Relaxed point defects in WS2 (P63/mmc)

Each is one defect in a periodic cell, named by the atoms that it adds and removes. Nearby atoms may have rearranged, and its site needn't be the most stable one. Unless it was free, the lattice is the bulk crystal's, which may come from another functional.

One W vacancy (S48W23), relaxed in r2SCAN+rVV10:
71
Lattice="-9.5099 -5.4905 0 9.5099 -5.4905 0 0 0 12.4916" pbc="T T T"
S -3.108 -7.353 1.58
S 3.113 -7.363 1.581
S 0.033 -7.262 1.564
S 6.303 -7.325 1.552
S -7.892 -4.637 1.567
S -4.736 -4.61 1.553
S 4.705 -4.608 1.562
S 7.856 -4.58 1.563
S -1.568 -4.546 1.552
S 1.584 -4.521 1.562
S 3.22 -1.861 1.562
S -0.006 -1.766 1.581
W -7.857 -6.386 3.1
W -4.712 -6.433 3.123
W -1.53 -6.361 3.146
W 1.53 -6.361 3.1
W 4.712 -6.433 3.123
W 7.857 -6.386 3.146
W -6.327 -3.735 3.147
W -3.17 -3.663 3.106
W 3.17 -3.663 3.14
W 6.327 -3.735 3.099
W 0 -3.614 3.123
S -3.113 -7.363 4.664
S 3.108 -7.353 4.665
S -6.303 -7.325 4.694
S -0.033 -7.262 4.682
S -7.856 -4.58 4.682
S -4.705 -4.608 4.684
S 4.736 -4.61 4.693
S 7.892 -4.637 4.679
S -1.584 -4.521 4.684
S 1.568 -4.546 4.693
S -3.22 -1.861 4.684
S 0.006 -1.766 4.665
S 0 -9.155 7.805
S -4.753 -6.41 7.807
S -1.584 -6.409 7.804
S 1.583 -6.41 7.805
S 4.753 -6.411 7.807
S -6.34 -3.665 7.805
S -3.17 -3.664 7.807
S 0 -3.662 7.807
S 3.17 -3.664 7.805
S 6.341 -3.666 7.805
S -1.586 -0.918 7.804
S 1.585 -0.918 7.805
W -3.168 -7.326 9.369
W 0 -7.325 9.369
W 3.168 -7.326 9.369
W -7.925 -4.579 9.369
W -4.755 -4.58 9.369
W -1.585 -4.58 9.369
W 1.585 -4.58 9.368
W 4.755 -4.58 9.368
W 7.925 -4.579 9.369
W -3.17 -1.834 9.369
W 0 -1.832 9.369
W 3.17 -1.834 9.368
S 0 -9.155 10.933
S -4.753 -6.411 10.931
S -1.583 -6.41 10.932
S 1.584 -6.409 10.933
S 4.753 -6.41 10.931
S -6.341 -3.666 10.932
S -3.17 -3.664 10.932
S 0 -3.662 10.931
S 3.17 -3.664 10.93
S 6.34 -3.665 10.933
S -1.585 -0.918 10.932
S 1.586 -0.918 10.933
